Relaxed surfaces of AgHg6InSi4O4F24 (C2)

Miller indices refer to the conventional cell with roughly a = 11.4 Å, b = 7.3 Å, c = 12.2 Å, beta = 106.5°. A slab's termination, or an adsorbate's site, needn't be the most stable one. Unless it was free, the lattice is the bulk crystal's, which may come from another functional.

A (001) slab (2 Ag, 48 F, 12 Hg, 2 In, 8 O and 8 Si atoms), relaxed in r2SCAN with the first 32 atoms held:
80
Lattice="6.7829 0 0 -1.0277 12.2845 0 0 0 26.1075" pbc="T T F"
O 5.961 4.459 11.065
O 2.055 10.601 11.065
Hg 2.765 0.381 11.729
Hg 5.642 6.523 11.729
Hg 4.28 3.452 11.852
Hg 0.375 9.594 11.852
Hg 0.899 3.543 12.392
Hg 3.777 9.685 12.392
O 2.694 2.349 12.525
O 5.571 8.491 12.525
F 3.56 5.834 13.031
F -0.345 11.976 13.031
F 6.196 1.726 13.141
F 1.151 5.789 13.089
F 2.291 7.869 13.141
F 4.029 11.931 13.089
Si 6.298 0.32 14.096
Si 2.392 6.463 14.096
F 5.752 5.6 14.541
F 1.847 11.743 14.541
F 4.662 3.513 14.623
F 0.757 9.655 14.623
F 0.292 3.635 14.735
F 3.17 9.777 14.735
Ag 2.933 1.867 14.844
Ag 5.811 8.01 14.844
F 2.454 5.009 14.953
F 5.331 11.151 14.953
F 5.14 0.899 15.147
F 0.71 1 15.065
F 1.235 7.041 15.147
F 3.588 7.142 15.065
F 3.337 4.313 5.819
F 0.209 9.075 5.832
F 5.074 7.452 6.189
F 3.463 1.905 6.62
Si 5.96 8.537 6.859
Si 3.045 3.351 6.999
F 1.477 3.327 7.266
F 5.024 9.715 7.336
F 5.999 5.077 7.839
F 2.079 6.025 7.771
F -0.106 7.947 8.12
F 1.471 10.454 8.082
F 3.956 12.046 8.141
F 5.9 2.1 8.199
F 3.022 8.081 8.217
F 3.724 3.812 8.322
F 0.395 0.252 9.06
In 0.016 3.878 9.12
Si 2.287 6.869 9.119
In 3.107 10.254 9.088
Si 5.671 0.802 9.331
F 4.113 1.385 9.656
F 1.1 5.919 9.85
F 3.562 6.279 9.883
F 1.678 3.303 10.061
F 1.767 8.083 10.106
F 4.505 9.234 10.085
F 4.336 11.835 10.446
F 6.246 1.892 10.513
Si 5.795 4.314 15.592
Si 1.874 10.44 15.597
F 4.585 4.972 16.576
F 0.13 5.087 16.622
F 0.674 11.192 16.574
F 2.993 11.26 16.626
F 5.865 2.978 16.695
F 1.909 9.166 16.712
O 5.495 8.543 17.098
O 2.582 2.342 17.246
Hg 5.201 10.524 17.447
Hg 2.37 4.42 17.505
Hg 4.316 1.25 17.593
Hg 0.876 1.281 17.594
Hg 3.863 7.413 17.717
Hg 0.385 7.312 17.848
O 6.022 0.219 18.147
O 2.212 6.329 18.239
F 5.562 6.752 19.263

A (001) slab (1 Ag, 24 F, 6 Hg, 1 In, 4 O and 4 Si atoms), relaxed in r2SCAN with the first 18 atoms held:
40
Lattice="6.7829 0 0 -2.8776 6.1423 0 0 0 25.8236" pbc="T T F"
F -1.81 6.05 10.75
F 3.639 4.03 10.781
O 0.216 3.506 11.065
Hg 5.265 2.342 11.729
Hg 1.841 2.411 11.852
Hg 0.316 5.453 12.392
O 3.513 1.443 12.525
F -0.011 0.749 13.031
F -1.825 4.729 13.089
F 2.591 4.879 13.141
Si 3.821 5.567 14.096
F -0.729 2.833 14.541
F 1.624 2.732 14.623
F 0.49 4.865 14.735
Ag 3.847 1.864 14.844
F 1.206 0.097 14.953
F 5.576 0.219 15.065
F 3.788 4.273 15.147
F 3.286 1.94 5.634
F 5.556 0.899 6.107
Si 4.171 1.247 6.708
F 0.575 6.018 7.09
F 0.333 3.099 7.694
F 4.243 2.12 7.989
F -0.195 0.588 8.82
F -1.875 4.627 8.846
F 2.462 4.692 8.885
In 0.286 4.527 8.972
Si 3.72 5.452 9.815
F 3.269 0.136 9.862
F 5.477 0.009 10.859
Si 0.432 3.417 15.551
F 0.319 2.032 16.594
F -0.764 4.072 16.636
F 1.574 4.035 16.709
O 3.592 1.359 17.237
Hg 1.813 0.222 17.268
Hg 5.267 0.254 17.574
Hg 3.815 3.389 17.571
O 4.035 5.362 18.145

A (11-3) slab (3 Ag, 72 F, 18 Hg, 3 In, 12 O and 12 Si atoms), relaxed in r2SCAN with the first 40 atoms held:
120
Lattice="6.7829 0 0 1.0844 20.2814 0 0 0 24.4113" pbc="T T F"
Hg 6.67 9.665 10.746
In 3.402 5.102 10.874
Ag 3.961 15.264 10.889
Hg 7.212 19.611 10.959
F 1.165 5.577 11.1
F 5.423 5.767 11.124
F 4.469 8.371 11.09
F 2.105 8.499 11.083
F 5.071 18.617 11.11
F 1.738 16.1 11.21
F 6.168 16.23 11.201
F 2.704 18.709 11.239
Hg 1.927 12.481 11.924
Hg 1.417 2.187 12.167
F 3.167 6.731 12.245
F 6.76 7.405 12.168
F 2.924 0.135 12.31
O 6.448 0.994 12.298
Hg 4.776 2.173 12.308
O 3.151 3.521 12.297
Si 3.285 8.513 12.263
F 3.369 10.168 12.301
F 6.573 4.113 12.367
Si 6.699 5.777 12.373
Hg 5.308 12.244 12.418
F 7.224 14.397 12.361
Si 7.325 16.096 12.394
Si 3.935 18.72 12.415
O 6.988 10.966 12.479
O 3.721 13.532 12.506
F 3.902 17.057 12.527
F 7.387 17.777 12.533
F 1.124 5.781 13.508
F 5.479 5.872 13.513
F 4.356 8.338 13.495
F 1.942 8.591 13.45
F 5.225 18.774 13.504
F 1.71 15.994 13.626
F 6.084 16.065 13.604
F 2.812 18.809 13.666
Hg 6.523 7.441 6.115
F 2.057 1.016 6.237
F 4.219 0.133 6.347
F 7.722 19.05 6.258
F 2.186 10.56 6.439
F 4.554 10.373 6.452
F 3.635 18.71 6.783
Ag 6.783 10.103 7.106
F 6.402 2.165 7.17
Si 3.827 20.237 7.18
F 1.335 13.8 7.296
F 5.705 14.021 7.342
F 3.225 8.592 7.395
In 6.03 0.091 7.55
Si 3.345 10.291 7.615
F 5.577 4.486 7.723
F 4.16 2.503 7.786
F 3.508 12.017 7.866
F 1.366 0.022 8.224
Hg 3.497 14.118 8.282
F 6.765 12.114 8.404
Si 5.562 3.041 8.455
Si 6.922 13.76 8.491
F 4.715 20.185 8.546
F 7.099 15.47 8.629
O 3.663 16.269 8.625
Hg 4.941 7.288 8.835
F 4.514 10.062 8.81
F 2.139 10.235 8.79
Hg 1.977 17.399 8.85
Hg 5.395 17.34 8.9
Hg 1.571 7.266 8.963
O 6.67 8.442 9.014
O 7.069 18.602 8.989
O 3.251 6.095 9.072
F 5.65 1.296 9.238
F 0.179 3.271 9.266
F 1.401 13.58 9.668
F 5.749 13.8 9.725
F 4.644 3.534 9.835
F 5.227 10.551 14.422
F 1.446 13.395 14.515
In 7.193 10.107 14.634
F 5.893 13.58 14.695
F 2.416 10.74 14.871
Hg 3.516 14.335 14.855
F 4.05 0.627 15.326
F 5.607 3.046 15.394
F 1.196 3.131 15.356
Hg 5.76 17.27 15.457
O 6.953 8.299 15.596
Hg 1.798 7.073 15.683
Hg 5.219 7.183 15.675
O 3.953 16.205 15.739
F 1.724 0.341 15.766
F 3.88 12.212 15.849
F 7.208 15.303 15.826
Hg 2.329 17.401 15.751
F 6.749 5.155 15.855
O 3.518 6.032 15.929
F 7.064 11.829 15.874
Si 7.114 13.581 15.914
O 7.423 18.52 15.863
F 3.499 9.048 15.972
Si 3.558 10.673 16.272
Hg 3.42 4.009 16.373
F 4.38 18.907 16.416
Ag 6.571 0.105 16.528
Si 6.796 3.605 16.475
Si 3.22 0.297 16.711
F 1.683 13.592 16.841
F 3.175 1.968 17.07
F 4.923 10.501 17.091
F 6.022 13.639 17.095
F 6.844 2.003 17.219
F 2.425 10.776 17.368
F 4.742 0.131 17.559
F 1.22 4.048 17.551
F 5.583 3.986 17.575
F 2.347 0.011 18.052

A (201) slab (3 Ag, 72 F, 18 Hg, 3 In, 12 O and 12 Si atoms), relaxed in r2SCAN with the first 63 atoms held:
120
Lattice="7.2787 0 0 -3.6393 14.8905 0 0 0 29.8029" pbc="T T F"
Hg 4.801 4.786 11.465
Hg -0.617 12.478 11.562
O -0.565 3.746 11.714
F 0.729 8.694 11.711
F 1.714 13.721 11.714
F -3.144 13.772 11.7
Hg 1.132 5.384 11.779
F -1.64 8.884 11.783
F 2.897 3.115 11.929
F 6.482 0.872 12.159
Si 2.931 1.546 12.507
Ag 3.637 7.817 12.651
Si 2.931 14.087 12.796
F -0.797 14.761 13.143
F 2.897 12.518 13.374
F -1.64 6.749 13.52
Hg 1.132 10.25 13.523
F 1.714 1.912 13.589
F 4.134 1.861 13.602
F 0.729 6.94 13.591
O -0.565 11.887 13.588
Hg -0.617 3.155 13.741
Hg -2.477 10.847 13.837
F 4.266 4.496 13.942
F 1.868 4.595 13.994
F 1.631 14.461 13.962
F -3.293 14.588 13.95
O 3.102 9.606 14.129
F -0.628 8.825 14.208
F 3.177 6.543 14.629
Si -0.531 7.164 14.693
In -0.034 13.493 14.901
Si 3.109 4.932 15.11
F -0.463 5.553 15.174
F 3.011 3.271 15.595
O -0.537 2.49 15.674
F -1.772 7.501 15.809
F 1.631 12.526 15.841
F 0.626 7.6 15.861
F 3.985 12.399 15.853
Hg 1.162 1.249 15.966
Hg 3.023 8.941 16.062
O 3.075 0.209 16.215
F 4.368 5.157 16.212
F -1.926 10.184 16.214
F 0.495 10.235 16.201
Hg 4.771 1.847 16.28
F 2 5.347 16.283
F 2.897 14.469 16.429
F -0.797 12.226 16.659
Si 2.931 12.9 17.007
Ag -0.002 4.28 17.152
Si -0.709 10.55 17.296
F 2.843 11.224 17.644
F -0.742 8.981 17.874
F 2 3.212 18.02
Hg 4.771 6.713 18.024
F 4.368 3.403 18.092
O 3.075 8.35 18.089
F -3.144 13.215 18.103
F 1.714 13.265 18.089
Hg -0.617 14.509 18.241
Hg 1.162 7.31 18.338
F 3.211 3.307 6.888
F 4.098 10.864 7.209
F 5.556 2.905 7.32
F 1.658 10.953 7.51
Ag -0.792 10.984 8.047
F 3.039 12.879 7.987
Si 4.194 3.034 8.114
Si 3.026 11.251 8.427
F 3.531 1.622 8.535
F 3.036 9.491 8.834
F 3.9 4.427 8.865
O 6.886 0.425 9.219
Hg -2.305 14.206 9.281
Hg 1.393 14.31 9.348
F 0.633 8.163 9.402
F -1.758 8.364 9.436
F 4.394 11.483 9.449
O -0.48 13.265 9.612
F 5.254 2.745 9.661
F 1.117 3.524 9.669
F 2.066 11.559 9.765
Hg 3.084 7.74 9.916
F -0.392 10.191 10.25
In -0.112 2.123 10.382
Si -0.527 8.52 10.555
F -0.647 6.842 10.934
O 3.115 6.086 11.151
F 1.65 1.177 11.343
F 3.969 1.018 11.353
F 0.338 11.073 18.438
F 0.635 0.676 18.486
F -1.991 10.918 18.45
F 2.983 5.354 18.629
O -0.508 5.993 18.63
F 5.493 0.92 18.658
F -0.347 2.75 18.738
Si 3.066 3.693 19.225
In 3.489 10.002 19.442
Si 6.825 1.279 19.671
F 3.217 2.183 19.799
F 1.781 4.152 20.242
Hg -0.734 4.445 20.231
F 4.734 8.659 20.203
F 1.596 9.36 20.15
O -0.497 13.661 20.153
F 4.216 4.344 20.338
Hg 1.339 12.651 20.431
F 2.94 14.693 20.435
Hg -2.327 12.8 20.496
F 0.815 1.62 20.629
O 3.21 11.722 20.623
F 5.851 2.214 20.725
F 0.247 7.666 20.984
F -0.171 10.443 21.274
Si 0.514 9.06 21.73
F 1.883 9.233 22.502
F -0.449 8.783 22.969
